Relaxed structures from a DFT study of an adlayer of CH3O on N/Ti-terminated TiN(100)

They can include metastable forms and reference structures, such as a clean host or a free molecule. Learned potentials proposed many of the starting structures, and made any amorphous part.

A slab (CH3N48OTi48), relaxed in rev-vdW-DF2 with the first 48 atoms held:
101
Lattice="10.7848 0 0 -4.148 9.9552 0 0 0 25" pbc="T T F"
N 0.01 0 6
Ti 2.084 0.415 6
N 4.158 0.83 6
Ti 6.232 1.244 6
N 8.306 1.659 6
Ti -0.405 2.074 6
N 1.669 2.489 6
Ti 3.743 2.904 6
N 5.817 3.318 6
Ti 7.891 3.733 6
N -0.82 4.148 6
Ti 1.254 4.563 6
N 3.328 4.978 6
Ti 5.402 5.392 6
N 7.476 5.807 6
Ti -1.234 6.222 6
N 0.84 6.637 6
Ti 2.914 7.052 6
N 4.988 7.466 6
Ti 7.062 7.881 6
N -1.649 8.296 6
Ti 0.425 8.711 6
N 2.499 9.126 6
Ti 4.573 9.54 6
Ti 0.01 0 8.115
N 2.084 0.415 8.115
Ti 4.158 0.83 8.115
N 6.232 1.244 8.115
Ti 8.306 1.659 8.115
N -0.405 2.074 8.115
Ti 1.669 2.489 8.115
N 3.743 2.904 8.115
Ti 5.817 3.318 8.115
N 7.891 3.733 8.115
Ti -0.82 4.148 8.115
N 1.254 4.563 8.115
Ti 3.328 4.978 8.115
N 5.402 5.392 8.115
Ti 7.476 5.807 8.115
N -1.234 6.222 8.115
Ti 0.84 6.637 8.115
N 2.914 7.052 8.115
Ti 4.988 7.466 8.115
N 7.062 7.881 8.115
Ti -1.649 8.296 8.115
N 0.425 8.711 8.115
Ti 2.499 9.126 8.115
N 4.573 9.54 8.115
N 0.009 0.001 10.24
Ti 2.078 0.41 10.223
N 4.158 0.829 10.243
Ti 6.229 1.281 10.221
N 8.303 1.662 10.242
Ti -0.413 2.068 10.221
N 1.675 2.491 10.245
Ti 3.778 2.915 10.221
Ti 7.858 3.723 10.218
N -0.825 4.147 10.245
Ti 1.263 4.57 10.221
N 3.332 4.976 10.242
Ti 5.406 5.358 10.218
N 7.477 5.808 10.245
Ti -1.228 6.227 10.223
N 0.841 6.636 10.24
Ti 2.911 7.042 10.221
N 4.988 7.461 10.245
Ti 7.064 7.889 10.223
N -1.649 8.296 10.243
Ti 0.423 8.703 10.223
N 2.498 9.132 10.245
Ti 4.576 9.551 10.221
N 5.818 3.319 10.278
Ti 0.009 0.001 12.236
Ti 4.156 0.827 12.231
Ti 8.306 1.662 12.235
Ti 1.66 2.486 12.229
Ti -0.811 4.152 12.23
Ti 3.331 4.978 12.235
Ti 7.476 5.806 12.235
Ti 0.841 6.636 12.236
Ti 4.988 7.475 12.23
Ti -1.65 8.295 12.238
Ti 2.5 9.117 12.229
N 2.085 0.416 12.387
N 6.233 1.229 12.356
N -0.404 2.077 12.385
N 3.729 2.898 12.356
N 7.904 3.739 12.356
N 1.254 4.561 12.385
N 5.403 5.406 12.357
N -1.235 6.221 12.386
N 2.916 7.053 12.385
N 7.061 7.88 12.386
N 0.426 8.712 12.387
N 4.571 9.54 12.385
Ti 5.818 3.32 12.564
O 5.756 3.223 14.414
H 4.104 2.208 15.144
H 5.659 1.314 15.212
C 5.197 2.318 15.313
H 5.346 2.659 16.353

A slab (CH3N48OTi48), relaxed in rev-vdW-DF2 with the first 48 atoms held:
101
Lattice="10.7848 0 0 -4.148 9.9552 0 0 0 25" pbc="T T F"
N 0.01 0 6
Ti 2.084 0.415 6
N 4.158 0.83 6
Ti 6.232 1.244 6
N 8.306 1.659 6
Ti -0.405 2.074 6
N 1.669 2.489 6
Ti 3.743 2.904 6
N 5.817 3.318 6
Ti 7.891 3.733 6
N -0.82 4.148 6
Ti 1.254 4.563 6
N 3.328 4.978 6
Ti 5.402 5.392 6
N 7.476 5.807 6
Ti -1.234 6.222 6
N 0.84 6.637 6
Ti 2.914 7.052 6
N 4.988 7.466 6
Ti 7.062 7.881 6
N -1.649 8.296 6
Ti 0.425 8.711 6
N 2.499 9.126 6
Ti 4.573 9.54 6
Ti 0.01 0 8.115
N 2.084 0.415 8.115
Ti 4.158 0.83 8.115
N 6.232 1.244 8.115
Ti 8.306 1.659 8.115
N -0.405 2.074 8.115
Ti 1.669 2.489 8.115
N 3.743 2.904 8.115
Ti 5.817 3.318 8.115
N 7.891 3.733 8.115
Ti -0.82 4.148 8.115
N 1.254 4.563 8.115
Ti 3.328 4.978 8.115
N 5.402 5.392 8.115
Ti 7.476 5.807 8.115
N -1.234 6.222 8.115
Ti 0.84 6.637 8.115
N 2.914 7.052 8.115
Ti 4.988 7.466 8.115
N 7.062 7.881 8.115
Ti -1.649 8.296 8.115
N 0.425 8.711 8.115
Ti 2.499 9.126 8.115
N 4.573 9.54 8.115
Ti 2.081 0.449 10.218
N 4.155 0.831 10.242
Ti 6.223 1.238 10.221
N 8.311 1.661 10.245
Ti -0.372 2.084 10.218
Ti 3.708 2.892 10.221
N 5.811 3.317 10.245
Ti 7.899 3.74 10.221
N -0.817 4.146 10.242
Ti 1.257 4.526 10.221
N 3.329 4.978 10.243
Ti 5.408 5.397 10.223
N 7.478 5.806 10.24
Ti -1.238 6.212 10.221
N 0.84 6.63 10.245
Ti 2.916 7.059 10.223
N 4.988 7.467 10.243
Ti 7.059 7.873 10.223
N -1.65 8.301 10.245
Ti 0.427 8.72 10.221
N 2.497 9.126 10.24
Ti 4.566 9.535 10.223
N -4.139 9.954 10.245
N 1.668 2.488 10.278
Ti 0.011 0.002 12.235
Ti 4.156 0.829 12.235
Ti 8.298 1.655 12.23
Ti 5.826 3.321 12.229
Ti -0.82 4.146 12.235
Ti 3.33 4.981 12.231
Ti 7.478 5.806 12.236
Ti 0.839 6.646 12.229
Ti 4.988 7.468 12.238
Ti -1.65 8.287 12.23
Ti 2.497 9.126 12.236
N 2.083 0.401 12.357
N 6.232 1.246 12.385
N -0.418 2.068 12.356
N 3.757 2.909 12.356
N 7.891 3.73 12.385
N 1.253 4.578 12.356
N 5.402 5.391 12.387
N -1.233 6.223 12.385
N 2.912 7.05 12.387
N 7.062 7.882 12.386
N 0.422 8.709 12.385
N 4.573 9.542 12.386
Ti 1.668 2.487 12.564
O 1.73 2.582 14.414
H 3.396 3.561 15.161
H 1.862 4.494 15.203
C 2.299 3.479 15.316
H 2.128 3.148 16.356

A slab (CH3N48OTi48), relaxed in rev-vdW-DF2 with the first 48 atoms held:
101
Lattice="10.7848 0 0 -4.148 9.9552 0 0 0 25" pbc="T T F"
N 0.01 0 6
Ti 2.084 0.415 6
N 4.158 0.83 6
Ti 6.232 1.244 6
N 8.306 1.659 6
Ti -0.405 2.074 6
N 1.669 2.489 6
Ti 3.743 2.904 6
N 5.817 3.318 6
Ti 7.891 3.733 6
N -0.82 4.148 6
Ti 1.254 4.563 6
N 3.328 4.978 6
Ti 5.402 5.392 6
N 7.476 5.807 6
Ti -1.234 6.222 6
N 0.84 6.637 6
Ti 2.914 7.052 6
N 4.988 7.466 6
Ti 7.062 7.881 6
N -1.649 8.296 6
Ti 0.425 8.711 6
N 2.499 9.126 6
Ti 4.573 9.54 6
Ti 0.01 0 8.115
N 2.084 0.415 8.115
Ti 4.158 0.83 8.115
N 6.232 1.244 8.115
Ti 8.306 1.659 8.115
N -0.405 2.074 8.115
Ti 1.669 2.489 8.115
N 3.743 2.904 8.115
Ti 5.817 3.318 8.115
N 7.891 3.733 8.115
Ti -0.82 4.148 8.115
N 1.254 4.563 8.115
Ti 3.328 4.978 8.115
N 5.402 5.392 8.115
Ti 7.476 5.807 8.115
N -1.234 6.222 8.115
Ti 0.84 6.637 8.115
N 2.914 7.052 8.115
Ti 4.988 7.466 8.115
N 7.062 7.881 8.115
Ti -1.649 8.296 8.115
N 0.425 8.711 8.115
Ti 2.499 9.126 8.115
N 4.573 9.54 8.115
N 0.009 0.001 10.24
Ti 2.078 0.41 10.223
N 4.158 0.829 10.243
Ti 6.229 1.281 10.221
N 8.303 1.662 10.242
Ti -0.413 2.068 10.221
N 1.675 2.491 10.245
Ti 3.778 2.915 10.221
Ti 7.858 3.723 10.218
N -0.825 4.147 10.245
Ti 1.263 4.57 10.221
N 3.332 4.976 10.242
Ti 5.405 5.358 10.218
N 7.477 5.808 10.245
Ti -1.228 6.227 10.223
N 0.841 6.636 10.24
Ti 2.911 7.042 10.221
N 4.988 7.461 10.245
Ti 7.064 7.889 10.223
N -1.649 8.296 10.243
Ti 0.423 8.703 10.223
N 2.498 9.132 10.245
Ti 4.576 9.551 10.221
N 5.818 3.319 10.278
Ti 0.009 0.001 12.236
Ti 4.156 0.827 12.231
Ti 8.306 1.662 12.235
Ti 1.66 2.486 12.229
Ti -0.812 4.152 12.23
Ti 3.331 4.979 12.235
Ti 7.475 5.806 12.235
Ti 0.841 6.636 12.236
Ti 4.988 7.475 12.23
Ti -1.65 8.295 12.238
Ti 2.5 9.117 12.229
N 2.085 0.416 12.387
N 6.233 1.229 12.356
N -0.404 2.077 12.385
N 3.729 2.898 12.356
N 7.904 3.739 12.357
N 1.254 4.561 12.385
N 5.403 5.407 12.357
N -1.235 6.221 12.386
N 2.916 7.053 12.385
N 7.061 7.88 12.386
N 0.426 8.712 12.387
N 4.571 9.54 12.385
Ti 5.818 3.32 12.564
O 5.755 3.225 14.414
H 5.536 1.308 15.172
H 4.056 2.325 15.188
C 5.16 2.344 15.315
H 5.377 2.644 16.355

A slab (CH3N48OTi48), relaxed in rev-vdW-DF2 with the first 48 atoms held:
101
Lattice="10.7848 0 0 -4.148 9.9552 0 0 0 25" pbc="T T F"
N 0.01 0 6
Ti 2.084 0.415 6
N 4.158 0.83 6
Ti 6.232 1.244 6
N 8.306 1.659 6
Ti -0.405 2.074 6
N 1.669 2.489 6
Ti 3.743 2.904 6
N 5.817 3.318 6
Ti 7.891 3.733 6
N -0.82 4.148 6
Ti 1.254 4.563 6
N 3.328 4.978 6
Ti 5.402 5.392 6
N 7.476 5.807 6
Ti -1.234 6.222 6
N 0.84 6.637 6
Ti 2.914 7.052 6
N 4.988 7.466 6
Ti 7.062 7.881 6
N -1.649 8.296 6
Ti 0.425 8.711 6
N 2.499 9.126 6
Ti 4.573 9.54 6
Ti 0.01 0 8.115
N 2.084 0.415 8.115
Ti 4.158 0.83 8.115
N 6.232 1.244 8.115
Ti 8.306 1.659 8.115
N -0.405 2.074 8.115
Ti 1.669 2.489 8.115
N 3.743 2.904 8.115
Ti 5.817 3.318 8.115
N 7.891 3.733 8.115
Ti -0.82 4.148 8.115
N 1.254 4.563 8.115
Ti 3.328 4.978 8.115
N 5.402 5.392 8.115
Ti 7.476 5.807 8.115
N -1.234 6.222 8.115
Ti 0.84 6.637 8.115
N 2.914 7.052 8.115
Ti 4.988 7.466 8.115
N 7.062 7.881 8.115
Ti -1.649 8.296 8.115
N 0.425 8.711 8.115
Ti 2.499 9.126 8.115
N 4.573 9.54 8.115
N 0.007 0.002 10.242
Ti 2.076 0.408 10.221
N 4.164 0.832 10.245
Ti 6.267 1.256 10.221
Ti -0.438 2.064 10.218
N 1.664 2.487 10.245
Ti 3.752 2.91 10.221
N 5.821 3.317 10.242
Ti 7.894 3.699 10.218
N -0.819 4.149 10.245
Ti 1.261 4.568 10.223
N 3.33 4.977 10.24
Ti 5.4 5.383 10.221
N 7.477 5.802 10.245
Ti -1.232 6.23 10.223
N 0.839 6.637 10.243
Ti 2.911 7.044 10.223
N 4.987 7.473 10.245
Ti 7.065 7.891 10.221
N -1.65 8.297 10.24
Ti 0.419 8.706 10.223
N 2.498 9.125 10.243
Ti 4.57 9.577 10.221
N 8.307 1.66 10.278
Ti 0.01 0.003 12.235
Ti 4.149 0.827 12.229
Ti 1.677 2.493 12.23
Ti 5.819 3.319 12.235
Ti -0.821 4.146 12.235
Ti 3.33 4.977 12.236
Ti 7.477 5.816 12.23
Ti 0.839 6.636 12.238
Ti 4.989 7.457 12.229
Ti -1.651 8.297 12.236
Ti 2.497 9.123 12.231
N 2.084 0.418 12.385
N 6.218 1.239 12.356
N -0.392 2.08 12.357
N 3.743 2.902 12.385
N 7.892 3.747 12.357
N 1.254 4.562 12.386
N 5.405 5.394 12.385
N -1.235 6.221 12.386
N 2.915 7.053 12.387
N 7.06 7.88 12.385
N 0.425 8.712 12.387
N 4.573 9.525 12.355
Ti 8.307 1.661 12.564
O 8.242 1.563 14.414
H 6.55 0.641 15.174
H 3.897 9.601 15.174
C 7.652 0.675 15.311
H 7.855 0.981 16.353

A slab (CH3N48OTi48), relaxed in rev-vdW-DF2 with the first 48 atoms held:
101
Lattice="10.7848 0 0 -4.148 9.9552 0 0 0 25" pbc="T T F"
N 0.01 0 6
Ti 2.084 0.415 6
N 4.158 0.83 6
Ti 6.232 1.244 6
N 8.306 1.659 6
Ti -0.405 2.074 6
N 1.669 2.489 6
Ti 3.743 2.904 6
N 5.817 3.318 6
Ti 7.891 3.733 6
N -0.82 4.148 6
Ti 1.254 4.563 6
N 3.328 4.978 6
Ti 5.402 5.392 6
N 7.476 5.807 6
Ti -1.234 6.222 6
N 0.84 6.637 6
Ti 2.914 7.052 6
N 4.988 7.466 6
Ti 7.062 7.881 6
N -1.649 8.296 6
Ti 0.425 8.711 6
N 2.499 9.126 6
Ti 4.573 9.54 6
Ti 0.01 0 8.115
N 2.084 0.415 8.115
Ti 4.158 0.83 8.115
N 6.232 1.244 8.115
Ti 8.306 1.659 8.115
N -0.405 2.074 8.115
Ti 1.669 2.489 8.115
N 3.743 2.904 8.115
Ti 5.817 3.318 8.115
N 7.891 3.733 8.115
Ti -0.82 4.148 8.115
N 1.254 4.563 8.115
Ti 3.328 4.978 8.115
N 5.402 5.392 8.115
Ti 7.476 5.807 8.115
N -1.234 6.222 8.115
Ti 0.84 6.637 8.115
N 2.914 7.052 8.115
Ti 4.988 7.466 8.115
N 7.062 7.881 8.115
Ti -1.649 8.296 8.115
N 0.425 8.711 8.115
Ti 2.499 9.126 8.115
N 4.573 9.54 8.115
N 0.015 0.002 10.245
Ti 2.116 0.427 10.217
Ti 6.197 1.233 10.221
N 8.3 1.657 10.245
Ti -0.398 2.081 10.22
N 1.671 2.487 10.243
Ti 3.745 2.869 10.218
N 5.817 3.319 10.244
Ti 7.896 3.738 10.224
N -0.819 4.148 10.24
Ti 1.251 4.554 10.22
N 3.329 4.972 10.245
Ti 5.404 5.399 10.223
N 7.476 5.807 10.243
Ti -1.237 6.215 10.224
N 0.839 6.643 10.244
Ti 2.917 7.061 10.22
N 4.987 7.467 10.24
Ti 7.056 7.876 10.223
N -1.65 8.296 10.244
Ti 0.422 8.747 10.22
N 2.496 9.127 10.241
Ti 4.565 9.534 10.22
N 4.157 0.83 10.278
Ti 8.314 1.663 12.229
Ti 1.67 2.488 12.236
Ti 5.815 3.319 12.233
Ti -0.819 4.147 12.236
Ti 3.328 4.986 12.23
Ti 7.476 5.807 12.238
Ti 0.839 6.628 12.229
Ti 4.987 7.467 12.236
Ti -1.65 8.298 12.233
Ti 2.501 9.124 12.232
Ti -4.146 9.952 12.23
N 2.07 0.413 12.356
N 6.246 1.248 12.357
N -0.406 2.072 12.384
N 3.74 2.917 12.357
N 7.889 3.732 12.387
N 1.256 4.565 12.384
N 5.401 5.391 12.387
N -1.234 6.224 12.387
N 2.911 7.05 12.385
N 7.062 7.883 12.387
N 0.427 8.696 12.355
N 4.573 9.543 12.385
Ti 4.156 0.83 12.564
O 4.247 0.764 14.414
H 1.126 9.064 15.123
H 6.14 0.677 15.25
C 5.143 0.196 15.318
H 4.777 0.312 16.354

A slab (C2H6N48O2Ti48), relaxed in rev-vdW-DF2 with the first 48 atoms held:
106
Lattice="10.7848 0 0 -4.148 9.9552 0 0 0 25" pbc="T T F"
N 0.01 0 6
Ti 2.084 0.415 6
N 4.158 0.83 6
Ti 6.232 1.244 6
N 8.306 1.659 6
Ti -0.405 2.074 6
N 1.669 2.489 6
Ti 3.743 2.904 6
N 5.817 3.318 6
Ti 7.891 3.733 6
N -0.82 4.148 6
Ti 1.254 4.563 6
N 3.328 4.978 6
Ti 5.402 5.392 6
N 7.476 5.807 6
Ti -1.234 6.222 6
N 0.84 6.637 6
Ti 2.914 7.052 6
N 4.988 7.466 6
Ti 7.062 7.881 6
N -1.649 8.296 6
Ti 0.425 8.711 6
N 2.499 9.126 6
Ti 4.573 9.54 6
Ti 0.01 0 8.115
N 2.084 0.415 8.115
Ti 4.158 0.83 8.115
N 6.232 1.244 8.115
Ti 8.306 1.659 8.115
N -0.405 2.074 8.115
Ti 1.669 2.489 8.115
N 3.743 2.904 8.115
Ti 5.817 3.318 8.115
N 7.891 3.733 8.115
Ti -0.82 4.148 8.115
N 1.254 4.563 8.115
Ti 3.328 4.978 8.115
N 5.402 5.392 8.115
Ti 7.476 5.807 8.115
N -1.234 6.222 8.115
Ti 0.84 6.637 8.115
N 2.914 7.052 8.115
Ti 4.988 7.466 8.115
N 7.062 7.881 8.115
Ti -1.649 8.296 8.115
N 0.425 8.711 8.115
Ti 2.499 9.126 8.115
N 4.573 9.54 8.115
Ti 2.056 0.376 10.222
N 4.152 0.829 10.247
Ti 6.242 1.254 10.221
N 8.31 1.656 10.239
Ti -0.403 2.032 10.213
N 1.67 2.483 10.245
Ti 3.75 2.914 10.225
N 5.818 3.317 10.24
Ti 7.886 3.72 10.221
N -0.82 4.148 10.246
Ti 1.26 4.576 10.221
N 3.328 4.979 10.24
Ti 5.396 5.382 10.225
N 7.475 5.813 10.245
Ti -1.236 6.264 10.213
N 0.835 6.64 10.239
Ti 2.903 7.042 10.221
N 4.994 7.467 10.246
Ti 7.09 7.92 10.222
Ti 0.387 8.697 10.214
N 2.499 9.126 10.246
Ti 4.611 9.554 10.214
N -1.651 8.299 10.279
N -4.136 9.953 10.279
Ti 4.165 0.834 12.229
Ti 8.305 1.66 12.232
Ti 1.671 2.5 12.227
Ti 5.817 3.317 12.237
Ti -0.82 4.148 12.221
Ti 3.328 4.979 12.237
Ti 7.474 5.796 12.228
Ti 0.841 6.636 12.232
Ti 4.981 7.462 12.229
Ti 2.499 9.126 12.223
N 2.097 0.432 12.345
N -0.405 2.096 12.339
N -1.235 6.2 12.339
N 7.048 7.864 12.344
N 0.439 8.719 12.349
N 4.558 9.532 12.349
N 6.231 1.241 12.384
N 3.742 2.902 12.387
N 7.894 3.735 12.385
N 1.251 4.561 12.385
N 5.403 5.394 12.387
N 2.914 7.055 12.384
Ti -1.639 8.297 12.552
Ti -4.148 9.954 12.552
O 0.021 0.131 14.395
O -1.662 8.165 14.395
H 0.713 1.98 15.028
H -2.361 6.317 15.025
H 1.82 0.584 15.302
C 0.76 0.899 15.295
C -2.407 7.398 15.292
H 7.319 7.716 15.294
H 0.354 0.794 16.317
H -2.005 7.502 16.316

A slab (C2H6N48O2Ti48), relaxed in rev-vdW-DF2 with the first 48 atoms held:
106
Lattice="10.7848 0 0 -4.148 9.9552 0 0 0 25" pbc="T T F"
N 0.01 0 6
Ti 2.084 0.415 6
N 4.158 0.83 6
Ti 6.232 1.244 6
N 8.306 1.659 6
Ti -0.405 2.074 6
N 1.669 2.489 6
Ti 3.743 2.904 6
N 5.817 3.318 6
Ti 7.891 3.733 6
N -0.82 4.148 6
Ti 1.254 4.563 6
N 3.328 4.978 6
Ti 5.402 5.392 6
N 7.476 5.807 6
Ti -1.234 6.222 6
N 0.84 6.637 6
Ti 2.914 7.052 6
N 4.988 7.466 6
Ti 7.062 7.881 6
N -1.649 8.296 6
Ti 0.425 8.711 6
N 2.499 9.126 6
Ti 4.573 9.54 6
Ti 0.01 0 8.115
N 2.084 0.415 8.115
Ti 4.158 0.83 8.115
N 6.232 1.244 8.115
Ti 8.306 1.659 8.115
N -0.405 2.074 8.115
Ti 1.669 2.489 8.115
N 3.743 2.904 8.115
Ti 5.817 3.318 8.115
N 7.891 3.733 8.115
Ti -0.82 4.148 8.115
N 1.254 4.563 8.115
Ti 3.328 4.978 8.115
N 5.402 5.392 8.115
Ti 7.476 5.807 8.115
N -1.234 6.222 8.115
Ti 0.84 6.637 8.115
N 2.914 7.052 8.115
Ti 4.988 7.466 8.115
N 7.062 7.881 8.115
Ti -1.649 8.296 8.115
N 0.425 8.711 8.115
Ti 2.499 9.126 8.115
N 4.573 9.54 8.115
N 0.001 -0.001 10.241
Ti 2.085 0.417 10.22
N 4.159 0.828 10.242
Ti 6.23 1.247 10.229
N 8.304 1.662 10.242
Ti -0.409 2.073 10.221
N 1.677 2.491 10.242
Ti 3.78 2.907 10.217
Ti 7.855 3.729 10.217
N -0.826 4.147 10.245
Ti 1.262 4.564 10.221
N 3.33 4.983 10.243
Ti 5.408 5.365 10.217
N 7.476 5.808 10.242
Ti -1.233 6.223 10.223
N 0.841 6.637 10.241
Ti 2.909 7.08 10.22
N 4.986 7.463 10.243
Ti 7.055 7.883 10.22
N -1.643 8.298 10.244
Ti 0.459 8.716 10.217
Ti 4.537 9.538 10.219
N 5.819 3.315 10.275
N 2.496 9.131 10.275
Ti 0.018 0.005 12.228
Ti 4.154 0.827 12.23
Ti 8.306 1.663 12.232
Ti 1.66 2.486 12.228
Ti -0.811 4.153 12.23
Ti 3.329 4.968 12.227
Ti 7.477 5.807 12.233
Ti 0.84 6.638 12.233
Ti 4.991 7.475 12.225
Ti -1.658 8.292 12.23
N 6.23 1.243 12.33
N 2.084 0.415 12.383
N -0.406 2.076 12.384
N 3.73 2.901 12.352
N 7.902 3.739 12.355
N 1.256 4.563 12.384
N 5.402 5.403 12.354
N -1.234 6.223 12.384
N 2.918 7.04 12.352
N 7.06 7.883 12.383
N 0.412 8.71 12.356
N 4.586 9.543 12.355
Ti 5.817 3.327 12.579
Ti 2.498 9.122 12.564
O 5.753 3.213 14.412
O 2.589 9.065 14.413
H 5.625 1.299 15.198
H 4.093 2.243 15.184
H 3.618 7.433 15.171
H 4.493 9 15.226
C 5.192 2.31 15.325
C 3.495 8.526 15.327
H 5.38 2.646 16.36
H 3.143 8.684 16.361

A slab (C2H6N48O2Ti48), relaxed in rev-vdW-DF2 with the first 48 atoms held:
106
Lattice="10.7848 0 0 -4.148 9.9552 0 0 0 25" pbc="T T F"
N 0.01 0 6
Ti 2.084 0.415 6
N 4.158 0.83 6
Ti 6.232 1.244 6
N 8.306 1.659 6
Ti -0.405 2.074 6
N 1.669 2.489 6
Ti 3.743 2.904 6
N 5.817 3.318 6
Ti 7.891 3.733 6
N -0.82 4.148 6
Ti 1.254 4.563 6
N 3.328 4.978 6
Ti 5.402 5.392 6
N 7.476 5.807 6
Ti -1.234 6.222 6
N 0.84 6.637 6
Ti 2.914 7.052 6
N 4.988 7.466 6
Ti 7.062 7.881 6
N -1.649 8.296 6
Ti 0.425 8.711 6
N 2.499 9.126 6
Ti 4.573 9.54 6
Ti 0.01 0 8.115
N 2.084 0.415 8.115
Ti 4.158 0.83 8.115
N 6.232 1.244 8.115
Ti 8.306 1.659 8.115
N -0.405 2.074 8.115
Ti 1.669 2.489 8.115
N 3.743 2.904 8.115
Ti 5.817 3.318 8.115
N 7.891 3.733 8.115
Ti -0.82 4.148 8.115
N 1.254 4.563 8.115
Ti 3.328 4.978 8.115
N 5.402 5.392 8.115
Ti 7.476 5.807 8.115
N -1.234 6.222 8.115
Ti 0.84 6.637 8.115
N 2.914 7.052 8.115
Ti 4.988 7.466 8.115
N 7.062 7.881 8.115
Ti -1.649 8.296 8.115
N 0.425 8.711 8.115
Ti 2.499 9.126 8.115
N 4.573 9.54 8.115
N 0.01 0.001 10.243
Ti 2.084 0.415 10.223
N 4.159 0.829 10.243
Ti 6.227 1.271 10.217
N 8.304 1.655 10.243
Ti -0.411 2.075 10.22
N 1.675 2.49 10.245
Ti 3.779 2.908 10.219
Ti 7.854 3.731 10.22
N -0.828 4.147 10.242
Ti 1.258 4.564 10.221
N 3.33 4.975 10.242
Ti 5.402 5.392 10.23
N 7.475 5.81 10.242
Ti -1.238 6.22 10.221
N 0.848 6.638 10.242
Ti 2.951 7.054 10.219
Ti 7.026 7.877 10.219
N -1.655 8.295 10.245
Ti 0.431 8.71 10.221
N 2.501 9.13 10.243
Ti 4.578 9.514 10.217
N 5.815 3.322 10.275
N 4.99 7.463 10.275
Ti 0.008 0.001 12.235
Ti 4.16 0.829 12.235
Ti 8.305 1.668 12.226
Ti 1.661 2.484 12.231
Ti -0.811 4.152 12.228
Ti 3.326 4.974 12.232
Ti 7.479 5.811 12.232
Ti 0.831 6.633 12.228
Ti -1.641 8.3 12.231
Ti 2.5 9.117 12.226
N 5.402 5.392 12.324
N 2.084 0.415 12.384
N 6.234 1.232 12.352
N -0.406 2.075 12.384
N 3.734 2.899 12.361
N 7.904 3.736 12.351
N 1.255 4.562 12.384
N -1.235 6.223 12.384
N 2.9 7.049 12.35
N 7.071 7.886 12.361
N 0.426 8.71 12.384
N 4.57 9.553 12.351
Ti 5.815 3.312 12.568
Ti 4.99 7.473 12.568
O 5.909 3.422 14.412
O 4.895 7.364 14.413
H 6.697 5.252 15.006
H 4.101 5.538 15.01
H 7.749 3.821 15.278
C 6.699 4.174 15.284
C 4.099 6.617 15.283
H 3.05 6.971 15.269
H 6.315 4.099 16.317
H 4.477 6.697 16.318

A slab (C2H6N48O2Ti48), relaxed in rev-vdW-DF2 with the first 48 atoms held:
106
Lattice="10.7848 0 0 -4.148 9.9552 0 0 0 25" pbc="T T F"
N 0.01 0 6
Ti 2.084 0.415 6
N 4.158 0.83 6
Ti 6.232 1.244 6
N 8.306 1.659 6
Ti -0.405 2.074 6
N 1.669 2.489 6
Ti 3.743 2.904 6
N 5.817 3.318 6
Ti 7.891 3.733 6
N -0.82 4.148 6
Ti 1.254 4.563 6
N 3.328 4.978 6
Ti 5.402 5.392 6
N 7.476 5.807 6
Ti -1.234 6.222 6
N 0.84 6.637 6
Ti 2.914 7.052 6
N 4.988 7.466 6
Ti 7.062 7.881 6
N -1.649 8.296 6
Ti 0.425 8.711 6
N 2.499 9.126 6
Ti 4.573 9.54 6
Ti 0.01 0 8.115
N 2.084 0.415 8.115
Ti 4.158 0.83 8.115
N 6.232 1.244 8.115
Ti 8.306 1.659 8.115
N -0.405 2.074 8.115
Ti 1.669 2.489 8.115
N 3.743 2.904 8.115
Ti 5.817 3.318 8.115
N 7.891 3.733 8.115
Ti -0.82 4.148 8.115
N 1.254 4.563 8.115
Ti 3.328 4.978 8.115
N 5.402 5.392 8.115
Ti 7.476 5.807 8.115
N -1.234 6.222 8.115
Ti 0.84 6.637 8.115
N 2.914 7.052 8.115
Ti 4.988 7.466 8.115
N 7.062 7.881 8.115
Ti -1.649 8.296 8.115
N 0.425 8.711 8.115
Ti 2.499 9.126 8.115
N 4.573 9.54 8.115
Ti 2.077 0.416 10.22
N 4.165 0.831 10.244
Ti 6.269 1.249 10.221
Ti -0.439 2.073 10.216
N 1.662 2.489 10.242
Ti 3.746 2.905 10.22
N 5.819 3.317 10.242
Ti 7.891 3.736 10.23
N -0.821 4.151 10.244
Ti 1.252 4.561 10.22
N 3.337 4.979 10.242
Ti 5.44 5.395 10.218
Ti -1.27 6.218 10.217
N 0.833 6.636 10.245
Ti 2.921 7.052 10.221
N 4.99 7.471 10.244
Ti 7.067 7.855 10.218
N -1.65 8.297 10.242
Ti 0.426 8.711 10.222
N 2.5 9.126 10.24
Ti 4.568 9.569 10.221
N -4.14 9.952 10.244
N 8.306 1.665 10.275
N 7.478 5.804 10.275
Ti 0.011 0.012 12.228
Ti 4.148 0.826 12.229
Ti 1.677 2.493 12.229
Ti 5.815 3.316 12.23
Ti -0.819 4.15 12.233
Ti 3.32 4.975 12.228
Ti 0.848 6.64 12.23
Ti 4.989 7.457 12.227
Ti -1.649 8.297 12.234
Ti 2.497 9.122 12.23
N 7.893 3.731 12.333
N 2.083 0.417 12.383
N 6.219 1.24 12.355
N -0.393 2.079 12.354
N 3.744 2.904 12.383
N 1.254 4.565 12.383
N 5.39 5.389 12.352
N -1.222 6.228 12.354
N 2.915 7.051 12.384
N 7.061 7.893 12.354
N 0.425 8.711 12.384
N 4.577 9.528 12.352
Ti 8.309 1.657 12.563
Ti 7.477 5.817 12.578
O 8.252 1.559 14.413
O 7.408 5.708 14.412
H 6.624 0.475 15.103
H 5.772 4.667 15.144
H 7.351 3.808 15.235
C 7.702 0.647 15.315
C 6.861 4.796 15.324
H 4.074 9.624 15.26
H 7.787 1.024 16.349
H 6.989 5.165 16.357
